Relaxed structures: InZr on amorphous Al2O3

The learned potential PET-MAD made the oxide and the electrode by melting and quenching. DFT then relaxed the atoms toward forces of 0.1 eV/Å.

A periodic stack of oxide and electrode (Al58In25O87Zr24), relaxed in r2SCAN:
194
Lattice="10.5 0 0 0 10.5 0 0 0 27.3914" pbc="T T T"
O 8.803 2.782 0.237
O 0.735 7.131 0.284
O 4.319 0.114 0.389
O 8.976 6.185 0.435
O 6.379 7.079 0.411
Al 1.526 3.411 0.478
O 8.745 8.724 0.464
Al 8.349 0.031 0.582
O 3.315 2.975 0.714
Al 4.615 1.733 0.805
O 0.125 4.402 1.023
Al 5.03 6.181 1.095
O 1.748 9.848 1.07
O 0.958 1.879 1.431
O 3.411 6.785 1.411
Al 7.333 8.172 1.371
Al 10.371 6.037 1.637
O 6.859 9.796 1.604
Al 8.98 2.724 2.008
O 8.461 1.024 2.091
O 5.716 1.804 2.178
O 7.659 3.837 2.544
O 5.676 5.493 2.526
O 1.042 6.628 2.848
Al 1.929 9.931 2.8
Al 6.821 0.488 2.913
Al 2.722 6.938 3.008
O 7.296 7.452 2.981
Al 7.554 5.578 3.1
Al 0.913 1.723 3.21
O 9.312 5.921 3.216
O 10.136 2.96 3.329
Al 6.31 2.983 3.368
O 0.318 10.467 3.45
O 2.613 0.934 3.453
O 2.67 8.575 3.69
O 3.257 5.651 4.052
O 5.962 9.841 4.137
Al 5.074 5.414 4.208
O 7.072 1.694 4.332
O 4.957 3.622 4.286
Al 0.035 6.575 4.326
Al 6.522 8.169 4.391
O 6.919 5.229 4.723
O 5.183 7.107 4.885
O 1.273 2.392 5.028
Al 10.421 3.53 4.988
O 0.358 8.124 5.128
Al 10.477 9.899 5.097
Al 2.502 1.178 5.245
O 0.714 5.163 5.253
Al 2.325 8.641 5.531
Al 5.226 0.002 5.674
O 8.866 3.32 5.726
Al 2.482 5.38 5.658
O 4.154 1.447 5.793
O 7.506 8.25 5.836
O 1.613 10.241 5.796
O 9.108 0.133 5.86
Al 4.74 3.14 6
Al 7.708 1.815 6.091
O 4.052 9.227 6.089
Al 7.595 4.482 6.197
O 2.754 7.056 6.283
O 6.416 3.177 6.53
O 3.582 4.348 6.479
Al 4.492 7.554 6.484
O 6.643 0.332 6.654
Al 7.983 9.695 6.825
O 8.096 5.722 7.227
Al 7.353 7.23 7.378
O 5.637 7.284 7.706
O 8.223 8.585 8.18
In 8.614 2.358 8.874
In 0.744 0.172 9.336
In 3.242 1.758 9.655
Zr 3.027 5.181 9.948
Zr 9.35 8.373 9.947
In 4.971 7.67 10.113
In 9.284 5.392 10.184
In 6.048 1.823 10.583
Zr 0.687 2.945 10.585
In 2.056 8.274 10.719
In 5.994 4.898 10.773
Zr 8.88 0.597 11.219
In 6.938 8.985 11.806
Zr 4.227 10.261 11.894
Zr 1.154 5.762 12.083
Zr 8.258 3.376 12.229
Zr 3.414 3.201 12.29
Zr 1.285 0.473 12.449
In 10.14 8.439 12.815
In 4.13 6.263 12.865
Zr 7.672 6.368 13.103
Zr 6.348 1.259 13.559
In 0.5 3.334 13.561
In 5.745 4.15 14.065
Zr 2.523 8.358 14.06
In 9.265 0.945 14.153
Zr 5.428 9.071 14.496
In 3.255 1.075 14.726
Zr 10.267 6.091 14.801
In 8.341 8.542 15.131
Zr 2.771 4.333 15.299
Zr 8.259 3.356 15.521
Zr 0.684 9.699 15.626
Zr 4.72 6.657 15.839
Zr 0.616 2.289 16.334
In 7.573 6.004 16.543
In 6.002 1.039 16.744
In 1.855 7.088 16.74
In 5.33 3.836 17.038
In 3.648 9.412 17.134
Zr 8.844 0.348 17.18
In 10.249 4.845 17.528
In 6.61 8.627 17.557
Zr 3.115 1.817 17.827
Zr 9.674 7.906 17.946
Zr 2.792 4.852 18.365
In 1.026 10.218 18.629
Zr 7.642 2.925 18.672
In 0.403 2.585 19.409
O 4.678 5.26 19.859
O 2.099 6.066 20.117
O 9.662 7.472 20.075
O 7.765 4.629 20.174
O 6.492 2.265 20.434
Al 6.313 5.572 20.45
O 6.751 7.236 20.685
Al 0.655 6.815 20.785
O 7.399 9.539 21.012
Al 6.744 0.629 21.129
Al 9.29 4.164 21.092
Al 3.555 5.807 21.056
Al 8.338 8.062 21.073
Al 5.729 8.547 21.524
O 4.119 7.387 21.737
O 5.125 10.296 21.673
O 10.491 5.393 21.803
Al 6.494 3.202 21.999
O 1.277 7.915 22.062
O 5.97 5.03 22.227
O 2.898 4.791 22.412
O 8.3 3.616 22.5
O 7.176 1.391 22.656
O 8.999 7.855 22.742
O 4.879 2.59 22.871
Al 4.508 0.769 22.984
Al 1.208 5.114 23.09
Al 2.814 7.535 23.055
O 6.341 8.029 23.11
O 2.812 1.226 23.381
Al 3.066 3.165 23.371
Al 5.755 6.36 23.437
Al 0.107 7.918 23.606
Al 8.247 2.312 23.661
O 1.308 3.503 23.781
O 1.4 6.624 24.034
O 3.215 9.067 23.954
O 0.424 9.693 24.116
O 4.182 6.696 24.205
Al 7.865 7.988 24.179
Al 2.063 10.387 24.317
O 9.669 1.676 24.465
O 5.23 0.697 24.626
O 7.981 9.773 24.688
O 6.968 6.418 24.805
Al 5.322 2.456 24.881
O 7.063 2.773 24.886
O 3.857 3.459 24.972
Al 0.238 3.029 25.093
Al 9.585 10.462 25.065
O 9.495 7.727 25.188
Al 4.26 8.161 25.16
O 9.842 4.408 25.514
Al 6.465 10.281 25.535
O 5.713 8.772 25.768
O 2.097 0.07 26.062
O 1.114 2.403 26.445
Al 6.56 5.921 26.426
O 3.15 8.03 26.536
Al 7.243 2.683 26.714
Al 3.86 3.974 26.677
O 9.884 0.177 26.815
O 7.25 0.807 26.755
O 5.386 2.639 26.781
O 7.369 4.486 26.84
O 4.884 5.4 26.903
Al 9.696 7.565 26.917
O 2.321 4.904 26.951
Al 9.168 4.501 27.103
Al 2.35 6.622 27.28
Al 3.029 9.662 27.266
Al 0.96 0.799 27.355

A periodic stack of oxide and electrode (Al58In25O87Zr24), relaxed in r2SCAN:
194
Lattice="10.5 0 0 0 10.5 0 0 0 27.4648" pbc="T T T"
O 9.65 0.906 0.062
O 2.076 1.669 0.321
O 6.871 2.425 0.319
O 6.528 7.501 0.548
O 1.874 9.714 0.73
Al 1.85 7.883 0.792
Al 7.983 1.13 0.867
O 3.788 7.943 1.013
Al 0.004 9.869 0.989
O 4.837 3.589 1.134
Al 6.657 4.115 1.197
O 0.021 3.068 1.286
Al 1.121 4.567 1.347
O 1.921 6.287 1.6
O 0.185 8.189 1.702
Al 2.11 0.699 1.756
O 10.058 5.286 2.024
Al 6.883 7.176 2.3
O 8.364 0.57 2.447
O 6.329 5.523 2.359
O 0.538 0.386 2.513
O 7.673 3.55 2.522
Al 9.41 3.702 2.502
Al 3.855 3.266 2.565
O 2.343 4.159 2.731
Al 10.152 6.882 2.738
Al 4.159 8.137 2.717
O 3.381 1.505 2.8
O 8.443 7.274 3.141
O 5.868 8.424 3.087
Al 2.327 5.863 3.253
Al 9.672 0.894 3.55
O 3.317 9.391 3.626
O 3.801 6.688 3.685
O 9.752 2.661 3.901
Al 6.735 4.484 3.933
O 4.866 3.708 3.96
O 0.866 6.46 4.02
Al 3.89 0.494 4.143
O 5.607 0.412 4.641
O 8.636 5.058 4.595
Al 6.082 9.18 4.744
O 6.423 6.095 4.902
Al 8.127 6.777 4.929
O 9.548 0.13 5.16
O 7.148 3.121 5.161
Al 8.913 3.471 5.269
Al 4.766 6.561 5.262
O 7.544 8.559 5.385
O 2.412 2.965 5.611
Al 4 3.761 5.551
O 4.741 8.324 5.61
Al 3.044 8.943 5.571
O 3.053 0.223 5.714
Al 6.267 1.734 5.82
Al 0.723 6.601 5.833
O 9.612 7.394 5.808
Al 9.128 9.089 5.998
O 3.949 5.352 6.11
O 1.853 7.895 6.067
O 4.698 2.329 6.43
O 9.833 2.635 6.538
O 0.693 5.019 6.501
Al 3.042 1.656 6.74
O 7.393 0.977 6.826
Al 1.01 3.36 6.766
Al 9.118 1.019 6.869
O 9.415 9.874 7.548
O 1.778 2.102 7.834
In 3.486 8.381 9.192
In 5.046 5.598 9.288
Zr 8.991 9.837 9.621
In 1.451 0.831 9.712
In 7.702 7.102 10.065
Zr 5.913 9.995 10.113
In 9.668 2.622 10.154
In 2.325 5.776 10.335
In 0.781 8.301 10.593
Zr 7.153 4.088 10.71
In 4.748 2.157 11.109
Zr 9.987 5.615 11.413
Zr 5.171 7.662 11.749
In 7.844 1.044 11.803
Zr 3.233 10.16 11.804
Zr 1.798 3.052 11.851
Zr 0.273 0.175 12.442
Zr 4.341 4.857 12.61
Zr 8.546 8.762 12.658
Zr 9.4 3.49 13.234
In 7.246 5.86 13.154
Zr 1.92 7.242 13.155
Zr 5.652 10.17 13.552
In 6.445 2.95 13.669
Zr 3.64 1.946 14.028
In 9.901 6.417 14.437
Zr 1.853 4.41 14.475
Zr 4.826 7.284 14.628
Zr 8.433 0.887 14.777
In 2.724 9.639 14.784
In 0.816 1.61 14.871
In 7.488 8.416 15.459
Zr 10.329 9.197 15.852
Zr 4.223 4.496 16.045
Zr 7.107 4.933 16.155
Zr 2.115 7.032 16.321
In 9.757 3.693 16.354
In 6.011 1.979 16.473
Zr 4.979 9.544 16.851
In 3.168 1.725 17.2
In 9.928 6.567 17.544
In 7.806 0.068 17.61
In 10.424 1.197 17.675
In 4.782 6.762 17.841
In 1.808 4.38 17.869
In 2.013 9.518 17.985
Zr 7.406 7.836 18.48
Zr 5.214 3.954 18.794
In 7.951 5.007 19.112
Al 3.11 0.641 20.205
O 4.478 1.996 20.303
O 7.444 8.598 20.444
O 1.894 9.883 20.411
O 7.332 1.018 20.569
O 9.818 3.51 20.835
O 4.514 4.489 20.811
O 9.752 0.769 20.924
O 2.082 2.022 20.975
Al 8.678 2.203 21.007
Al 8.374 10.002 21.033
O 4.507 10.14 21.1
Al 5.684 1.003 21.158
Al 3.467 3.139 21.329
Al 7.252 7.006 21.317
Al 0.515 10.144 21.39
Al 0.841 3.189 21.565
O 5.34 7.218 21.579
O 9.835 8.865 21.679
O 2.108 4.404 21.917
Al 5.216 5.52 21.991
O 6.943 5.239 22.086
Al 4.496 8.683 22.092
O 8.179 2.571 22.748
O 5.871 1.482 22.818
O 7.984 10.14 22.789
O 7.8 7.475 22.98
O 3.767 2.945 23.138
Al 7.936 4.282 23.158
O 3.038 8.622 23.181
O 0.89 10.487 23.151
O 0.503 2.773 23.326
Al 9.056 8.713 23.301
Al 2.96 4.478 23.45
O 4.477 5.419 23.633
O 5.412 8.986 23.616
Al 7.507 1.109 23.676
O 9.357 4.92 24.01
Al 1.53 9.064 23.979
Al 0.216 1.258 24.177
Al 4.879 1.99 24.216
O 0.053 8.145 24.281
Al 6.743 8.065 24.274
Al 0.272 4.054 24.511
Al 3.972 9.43 24.631
O 7.05 4.352 24.725
O 1.828 4.939 24.71
O 3.796 0.713 24.779
O 9.098 0.845 24.766
O 6.377 1.117 25.132
O 8.08 8.88 25.082
Al 5.406 5.079 25.19
O 6.302 6.774 25.466
O 2.341 9.462 25.501
O 1.162 1.51 25.618
O 4.812 3.357 25.628
Al 8.544 4.623 25.76
O 9.933 3.511 26.016
Al 10.351 7.622 25.976
O 4.987 9 26.117
Al 8.785 10.213 26.141
O 9.104 6.396 26.233
Al 2.647 0.672 26.285
Al 2.367 5.567 26.336
Al 5.83 0.045 26.432
O 4.112 6.019 26.374
O 1.426 7.08 26.64
Al 7.484 6.685 26.806
O 9.96 9.074 26.875
Al 0.469 2.381 27.14
Al 4.876 7.521 27.105
O 4.498 0.925 27.218
Al 5.152 2.55 27.188
O 1.733 4.249 27.231
O 7.363 4.957 27.231
O 7.354 10.325 27.273

A periodic stack of oxide and electrode (Al58In25O87Zr24), relaxed in r2SCAN:
194
Lattice="10.5 0 0 0 10.5 0 0 0 28.1718" pbc="T T T"
O 8.787 8.167 0.217
O 6.649 10.435 0.38
O 1.164 0.908 0.542
O 8.804 1.965 0.648
O 6.168 7.266 0.632
Al 6.964 5.712 0.692
Al 7.125 8.729 0.781
Al 9.887 6.931 0.867
Al 2.828 1.07 1.25
Al 4.003 6.016 1.345
O 5.456 4.835 1.383
Al 10.337 1.674 1.486
Al 2.345 8.577 1.613
Al 7.636 0.825 1.728
O 8.464 6.08 1.742
O 0.895 7.492 1.795
O 3.521 2.481 2.033
O 6.465 2.044 2.195
Al 5.217 3.197 2.306
O 2.708 5.125 2.312
O 3.673 7.576 2.338
O 7.439 9.407 2.414
O 2.58 10.192 2.414
O 0.713 2.828 2.497
O 9.352 0.67 2.6
Al 1.521 6.232 3.034
Al 2.706 3.433 3.297
O 0.005 5.447 3.295
Al 8.815 5.835 3.437
O 4.517 3.881 3.8
Al 10.442 3.635 3.92
Al 7.377 8.823 4.047
Al 2.408 0.036 4.165
O 8.593 4.255 4.224
Al 3.958 7.75 4.158
Al 9.651 0.519 4.311
O 2.069 7.219 4.396
O 8.43 7.289 4.378
O 5.828 8.025 4.376
O 2.928 1.638 4.596
O 1.627 4.067 4.58
O 0.718 10.154 4.702
O 10.097 2.123 4.888
O 3.565 9.385 4.861
O 8.035 10.348 4.942
Al 4.774 4.646 5.336
O 4.268 6.357 5.327
O 5.778 1.803 5.521
O 6.397 5.165 5.839
Al 7.916 4.213 5.896
Al 4.111 1.853 5.951
Al 5.832 7.089 5.951
Al 1.534 7.246 6.094
Al 7.175 1.06 6.168
Al 8.841 7.081 6.177
O 10.358 7.927 6.181
O 3.691 3.616 6.334
Al 1.99 4.14 6.296
Al 0.467 9.58 6.431
O 8.19 2.557 6.548
O 9.048 5.391 6.639
Al 9.947 2.083 6.709
O 7.336 7.747 6.725
Al 3.699 9.466 6.683
O 1.569 5.736 6.911
O 2.042 8.819 6.876
O 9.931 0.338 6.969
O 0.638 3.327 7.045
O 5.017 8.366 7.024
O 3.888 0.61 7.202
O 6.943 0.123 7.686
Al 6.529 8.826 7.999
Zr 10.443 4.996 8.361
In 5.319 3.717 9.276
Zr 5.273 0.766 9.443
Zr 8.523 10.491 9.421
In 0.087 2.135 9.66
In 9.79 7.734 9.709
In 7.747 5.545 9.936
In 2.697 4.763 10.016
In 4.031 8.568 10.144
Zr 1.259 9.961 10.595
Zr 6.866 8.313 10.734
In 7.834 2.765 10.778
In 2.531 2.089 11.216
Zr 10.397 4.533 11.348
Zr 1.739 7.168 11.358
Zr 5.076 5.965 11.491
Zr 6.846 0.486 12.289
Zr 5.113 3.1 12.319
Zr 9.137 9.147 12.622
Zr 4.04 10.359 12.646
Zr 10.198 1.577 12.666
Zr 7.719 5.094 13.046
Zr 2.411 4.582 13.196
In 10.301 6.499 13.457
In 3.595 7.495 13.633
In 6.505 8.012 13.688
Zr 1.236 9.316 13.673
In 7.868 2.431 14.443
In 2.144 1.624 14.471
In 5.072 5.154 14.58
Zr 10.38 3.927 15.047
Zr 4.99 2.102 15.22
Zr 10.013 0.499 15.634
Zr 7.084 10.286 15.601
Zr 1.645 6.631 15.677
Zr 9.067 7.674 15.817
Zr 3.794 9.478 15.87
In 7.527 4.987 16.289
In 2.811 3.989 16.357
In 6.264 7.792 16.971
In 1.048 8.942 17.256
Zr 7.921 2.264 17.648
In 3.854 6.483 17.649
In 2.494 1.041 17.657
In 10.13 5.602 17.793
In 5.394 0.636 17.854
In 0.442 2.883 17.952
In 5.338 3.929 18.061
In 8.555 9.634 18.116
O 8.688 2.045 19.412
Al 8.765 9.546 20.729
Al 8.46 2.133 21.121
O 10.483 9.092 21.283
O 3.433 6.599 21.361
O 7.889 0.423 21.547
O 5.178 1.187 21.544
O 2.998 9.752 21.478
O 7.24 3.312 21.596
O 3.981 3.524 21.647
O 1.688 1.394 21.669
O 5.583 8.736 21.685
O 6.793 5.867 21.789
Al 1.293 10.115 21.849
Al 3.449 1.036 21.919
Al 3.823 8.198 21.888
Al 5.573 2.929 21.967
O 9.738 2.888 22.006
O 8.283 8.285 21.997
Al 6.252 10.385 22.111
Al 3.293 5.059 22.174
Al 9.912 7.608 22.222
O 9.596 5.839 22.283
Al 6.72 7.478 22.254
Al 8.028 4.802 22.396
Al 0.882 2.808 22.467
O 1.571 4.5 22.582
Al 0.424 5.544 23.471
O 0.677 7.33 23.468
O 3.5 8.006 23.643
O 1.2 9.912 23.588
O 3.473 1.034 23.721
O 5.707 2.823 23.747
O 4.026 5.297 23.827
O 6.024 10.42 23.832
O 6.331 7.472 24.035
O 0.994 2.285 24.168
O 7.943 4.862 24.154
Al 1.877 8.351 24.415
Al 1.946 0.692 24.597
Al 5.028 1.355 24.598
Al 4.615 6.864 24.613
Al 5.024 4.122 24.775
Al 7.241 6.186 25.004
O 0.293 4.949 25.13
Al 5.97 9.33 25.315
O 5.685 5.55 25.604
O 4.225 2.811 25.652
Al 0.664 3.191 25.681
O 2.374 9.598 25.711
O 2.151 7.056 25.796
O 8.687 6.773 25.907
O 5.184 0.293 26.036
O 4.736 8.106 25.958
O 7.453 9.146 26.131
O 1.695 1.43 26.281
O 9.621 3.335 26.548
Al 9.438 5.207 26.472
Al 8.939 8.493 26.608
O 10.389 9.432 26.641
O 2.005 3.939 26.823
Al 3.197 8.154 26.803
Al 3.057 2.48 26.856
Al 1.81 5.747 26.994
O 6.624 2.401 27.142
Al 1.313 10.262 27.154
Al 5.687 1.026 27.529
Al 8.165 3 27.533
O 7.948 4.816 27.661
O 0.13 5.96 27.706
O 3.894 1.392 28.016
O 3.161 6.47 27.998
O 2.495 9.141 28.139

A periodic stack of oxide and electrode (Al58In25O87Zr24), relaxed in r2SCAN:
194
Lattice="10.5 0 0 0 10.5 0 0 0 27.4298" pbc="T T T"
O 7.848 2.964 0.149
O 8.843 5.554 0.239
O 8.219 0.325 0.376
Al 4.773 5.186 0.444
O 5.193 3.386 0.534
O 5.815 6.543 0.661
Al 7.596 6.833 0.712
O 3.049 5.301 0.903
O 3.539 8.565 0.95
O 4.32 0.848 1.319
Al 1.942 7.651 1.287
Al 0.552 2.139 1.43
O 0.537 6.329 1.402
O 7.224 8.523 1.434
Al 2.725 10.261 1.45
Al 6.699 3.139 1.517
Al 5.34 8.261 1.492
O 1.394 3.566 1.859
Al 8.374 0.718 2.042
O 1.877 1.179 2.11
O 1.33 9.177 2.078
O 6.831 1.563 2.39
O 9.639 1.912 2.48
Al 1.962 5.173 2.459
O 8.156 6.52 2.458
O 6.534 4.434 2.588
O 9.068 9.811 2.719
Al 9.895 6.237 2.824
Al 5.274 0.817 2.939
O 2.535 6.892 2.868
O 5.233 9.574 2.857
Al 8.167 8.326 3.026
Al 2.54 2.582 3.124
O 5.515 7.204 3.231
O 3.122 4.26 3.494
Al 0.238 9.26 3.56
O 4.082 1.85 3.736
O 0.438 5.184 3.732
Al 6.495 5.777 3.683
O 9.781 7.744 3.731
Al 10.176 1.766 4.172
Al 5.622 8.662 4.337
O 1.321 2.297 4.4
Al 2.81 7.506 4.493
O 10.282 0.1 4.692
O 7.382 8.44 4.669
O 1.44 8.559 4.828
O 5.927 0.568 4.902
Al 3.704 4.674 5.1
O 5.373 5.172 5.122
O 7.732 5.803 5.065
O 8.843 2.294 5.212
O 4.106 8.535 5.305
Al 4.538 1.833 5.497
Al 0.796 5.306 5.459
O 2.511 5.988 5.466
Al 7.248 1.505 5.684
Al 8.518 7.346 5.845
O 6.12 2.815 5.981
O 3.399 3.205 6.025
Al 1.844 2.231 6.123
Al 6.797 4.542 6.075
O 3.139 0.769 6.168
O 10.288 6.554 6.151
Al 9.721 0.104 6.411
O 0.701 3.829 6.374
Al 0.676 8.071 6.378
O 9.638 8.878 6.55
Al 3.443 9.586 6.728
O 0.328 1.442 6.839
Al 9.704 2.975 6.854
O 8.083 0.661 7.028
O 8.283 4.101 7.028
O 2.082 8.511 7.361
In 7.409 7.374 8.513
Zr 7.765 0.948 9.133
Zr 8.23 4.434 9.068
In 4.637 10.177 9.146
In 5.125 5.87 9.45
Zr 2.459 7.951 9.393
In 10.27 2.556 9.654
In 5.604 3.098 9.714
In 0.073 9.964 9.892
In 10.196 6.762 9.97
In 2.63 2.448 10.804
In 7.804 9.099 10.887
Zr 7.686 6.102 11.54
Zr 5.033 8.024 11.493
Zr 5.312 0.947 11.678
Zr 7.801 2.956 11.944
Zr 0.387 4.494 11.893
Zr 2.563 9.928 12.012
In 10.456 1.303 12.2
Zr 4.435 4.578 12.152
In 2.324 6.775 12.234
Zr 10.25 8.429 12.655
Zr 7.931 0.254 13.479
In 2.864 2.475 13.825
Zr 7.3 7.978 13.804
In 6.764 4.79 14.08
In 4.848 9.847 14.094
In 9.438 5.981 14.283
Zr 4.608 6.882 14.409
In 0.695 0.255 14.719
Zr 5.983 2.032 14.685
Zr 9.673 2.979 14.665
In 1.807 8.139 14.891
Zr 1.666 5.151 14.961
Zr 9.246 8.594 15.907
Zr 4.441 4.277 16.079
In 8.248 0.964 16.504
Zr 6.865 6.54 16.582
Zr 3.069 10.25 16.586
In 1.754 2.853 16.81
Zr 6.065 9.335 16.772
In 7.479 3.722 16.986
Zr 3.728 7.123 17.165
Zr 9.905 5.694 17.495
In 5.071 1.807 17.64
In 0.306 0.574 17.776
In 1.079 8.199 17.9
In 8.038 7.966 18.825
In 6.99 0.249 19.261
O 9.917 5.433 19.59
Al 0.228 6.992 20.368
O 0.079 0.27 20.527
O 2.948 0.425 20.674
Al 9.201 4.413 20.802
O 7.907 1.502 20.909
O 7.457 4.069 20.949
O 9.156 7.8 20.873
Al 1.533 9.976 21.02
O 1.475 8.188 21.088
Al 9.615 1.411 21.33
O 10.317 3.116 21.285
O 4.999 2.755 21.469
O 1.174 5.798 21.503
Al 3.572 1.679 21.619
Al 6.738 2.57 21.692
O 6.563 7.075 21.819
O 2.672 3.217 22.065
Al 1.155 4.096 22.066
Al 7.238 5.452 22.065
Al 8.018 8.167 22.191
O 9.006 5.384 22.324
Al 2.254 7.073 22.334
Al 4.263 4.094 22.559
O 3.712 5.836 22.562
O 3.758 8.271 22.581
O 7.39 9.657 22.736
Al 5.06 7.077 22.851
O 1.651 10.215 22.866
O 5.97 4.761 23.004
O 9.526 0.968 23.095
O 4.099 0.816 23.185
O 6.699 1.847 23.412
Al 3.306 9.758 23.375
Al 7.864 0.487 23.696
O 0.568 4.535 23.665
Al 10.071 6.173 23.698
O 8.6 7.386 23.697
Al 0.506 0.518 23.916
O 1.137 7.321 23.859
Al 5.092 1.795 24.294
O 4.482 3.441 24.262
O 5.79 6.867 24.457
O 1.103 1.986 24.759
Al 5.401 5.038 24.838
O 3.211 9.105 25.049
Al 0.299 3.569 25.075
Al 7.632 6.808 25.1
Al 1.482 8.433 25.308
O 9.51 5.873 25.387
O 0.664 10.044 25.36
O 7.966 0.339 25.458
O 9.176 3.06 25.524
O 7.003 5.09 25.634
O 4.792 1.049 25.894
O 4.16 5.093 26.164
Al 1.464 1.131 26.317
O 0.966 4.607 26.407
Al 8.333 4.328 26.468
O 7.869 7.825 26.536
Al 4.104 9.807 26.463
Al 8.725 1.587 26.623
O 1.21 7.509 26.802
O 2.695 2.595 26.863
Al 2.629 4.367 26.858
Al 0.012 6.09 26.986
Al 7.366 9.502 26.989
O 2.576 0.027 27.103
O 5.62 9.28 27.104
O 0.03 1.605 27.272
Al 4.266 1.956 27.381

A periodic stack of oxide and electrode (Al58In25O87Zr24), relaxed in r2SCAN:
194
Lattice="10.5 0 0 0 10.5 0 0 0 27.0236" pbc="T T T"
Al 7.062 4.337 0.011
O 10.097 10.175 0.044
O 7.576 8.571 0.177
Al 10.039 3.402 0.551
O 1.855 6.029 0.672
O 6.976 5.96 0.745
Al 0.212 6.41 0.848
O 9.162 1.944 1.214
O 1.325 3.242 1.182
O 4.375 1.691 1.29
O 4.079 4.535 1.266
O 6.569 3.333 1.358
O 2.435 9.519 1.432
O 9.897 4.964 1.503
O 6.701 0.265 1.605
Al 4.941 10.389 1.593
Al 9.997 0.431 1.671
Al 7.448 1.857 1.712
Al 7.277 9.061 1.905
Al 2.818 5.534 2.022
O 5.52 8.601 2.014
Al 4.938 3.191 2.073
O 0.189 7.763 2.079
O 0.947 1.039 2.346
Al 7.022 6.004 2.539
Al 1.811 8.322 2.54
O 8.877 9.901 2.706
O 3.076 7.153 2.777
O 7.874 7.565 2.794
Al 1.477 2.876 2.933
Al 2.445 0.324 3.006
Al 9.594 4.694 3.249
O 4.184 10.445 3.213
O 7.863 4.664 3.308
Al 4.719 7.616 3.289
O 2.19 4.597 3.409
O 5.498 6.049 3.371
O 7.688 1.959 3.464
Al 9.489 7.803 3.451
O 10.43 3.236 3.708
O 5.404 3.363 3.755
O 2.619 1.89 3.869
O 1.614 9.47 3.897
O 9.927 6.171 4.034
Al 8.141 0.419 4.186
Al 7.229 3.442 4.518
O 4.73 8.44 4.846
Al 4.976 10.19 4.802
O 6.69 10.294 4.776
Al 4.894 4.679 4.878
O 9.736 0.611 4.954
O 9.995 8.344 5.084
Al 2.355 5.045 5.232
Al 0.45 9.807 5.237
Al 10.064 2.375 5.26
O 3.809 6.061 5.315
O 8.57 3.107 5.633
O 3.483 3.701 5.635
Al 2.866 2.046 5.669
O 6.412 4.567 5.74
Al 10.1 6.588 5.79
O 3.837 0.457 5.97
O 1.121 2.308 6.032
O 1.109 5.816 6.095
Al 4.472 7.395 6.256
O 8.702 6.266 6.67
O 1.312 10.252 6.659
Al 7.138 5.662 7.015
O 5.875 6.907 7.102
O 3.263 8.244 7.226
Al 2.954 10.032 7.425
Zr 0.896 1.384 8.07
In 8.905 3.129 8.247
In 3.598 2.384 8.622
In 0.893 4.58 8.904
Zr 2.459 7.485 9.024
In 10.206 8.724 9.087
In 6.839 1.003 9.213
Zr 6.384 3.891 9.463
In 6.043 6.922 9.557
Zr 8.895 6.138 10.037
In 4.857 9.508 10.007
In 3.822 5.08 10.205
In 9.619 0.754 10.401
Zr 2.169 10.169 10.591
In 1.588 2.655 11.027
Zr 7.594 9.04 11.133
Zr 4.641 2.17 11.339
Zr 9.332 3.661 11.627
Zr 1.249 5.785 11.703
In 10.456 8.487 11.967
Zr 7.358 1.582 12.27
Zr 6.426 4.909 12.319
Zr 3.99 7.464 12.268
Zr 5.047 10.143 13.068
In 3.543 4.487 13.185
In 2.613 1.356 13.447
Zr 9.278 6.142 13.42
In 6.762 7.732 13.627
In 10.008 0.999 13.704
Zr 2.022 8.98 13.959
Zr 5.353 2.533 14.296
Zr 0.675 3.73 14.329
In 8.113 3.577 14.555
Zr 2.07 6.298 14.896
Zr 7.296 0.105 15.21
Zr 9.876 8.847 15.175
Zr 5.59 5.364 15.443
Zr 4.51 8.153 15.545
Zr 1.554 0.891 16.221
In 3.191 3.479 16.219
In 4.47 0.458 16.314
In 10.048 6.066 16.418
In 7.502 7.701 16.533
In 9.381 1.511 16.923
In 6.622 2.544 17.05
In 1.748 8.486 17.066
In 3.528 6.076 17.663
Zr 0.808 3.781 18.028
In 6.547 5.202 18.141
O 9.673 4.056 19.06
O 2.004 3.821 20.023
Al 2.78 5.469 20.079
O 7.077 4.845 20.431
Al 8.684 4.165 20.458
O 9.496 7.87 20.588
O 3.822 8.75 20.641
O 6.99 9.858 20.589
O 6.361 7.428 20.8
O 8.431 2.428 20.991
O 1.735 6.706 21.022
Al 7.92 8.32 20.975
Al 5.439 8.979 21.042
Al 5.857 5.775 21.242
Al 7.316 0.988 21.277
O 4.108 5.37 21.352
O 0.781 1.494 21.463
Al 1.982 2.883 21.472
Al 0.018 6.859 21.491
O 9.824 5.171 21.611
Al 2.85 7.92 21.775
O 5.886 1.405 22.082
Al 9.677 1.804 22.065
O 3.021 1.661 22.307
O 8.723 0.375 22.377
O 1.841 9.194 22.511
Al 1.731 0.446 22.579
O 1.904 4.255 22.707
O 7.951 8.243 22.8
O 5.477 8.965 22.812
Al 4.591 1.949 23.044
Al 0.188 4.59 23.05
O 6.198 5.829 23.056
Al 3.452 5.158 23.167
O 10.099 2.945 23.284
O 3.397 7.055 23.253
O 4.673 3.684 23.382
O 0.182 7.214 23.374
Al 6.517 7.512 23.644
Al 8.46 9.704 23.644
O 0.83 0.184 24.113
O 7.492 3.124 24.129
Al 6.186 4.312 24.057
Al 0.99 8.78 24.076
Al 5.39 9.844 24.334
O 4.549 0.897 24.506
O 9.801 5.051 24.495
O 7.078 10.344 24.526
Al 9.406 6.757 24.739
O 9.594 8.934 24.785
Al 9.263 3.309 24.878
Al 7.344 1.532 25.025
O 3.283 5.424 24.973
O 5.408 8.172 25.04
O 9.066 1.402 25.145
O 7.599 6.926 25.056
Al 3.667 7.213 25.121
O 2.331 8.559 25.413
Al 0.184 0.885 25.667
O 5.86 4.58 25.771
O 0.386 2.791 25.974
O 3.582 3.029 26.166
O 6.347 1.848 26.344
O 1.887 0.829 26.419
Al 4.642 1.54 26.399
Al 4.158 4.86 26.437
O 8.641 3.851 26.5
O 9.953 7.141 26.462
Al 6.375 7.229 26.535
Al 9.19 8.758 26.536
Al 2.014 2.575 26.743
O 4.587 6.683 26.657
Al 2.692 9.781 26.74
O 4.409 10.228 26.818
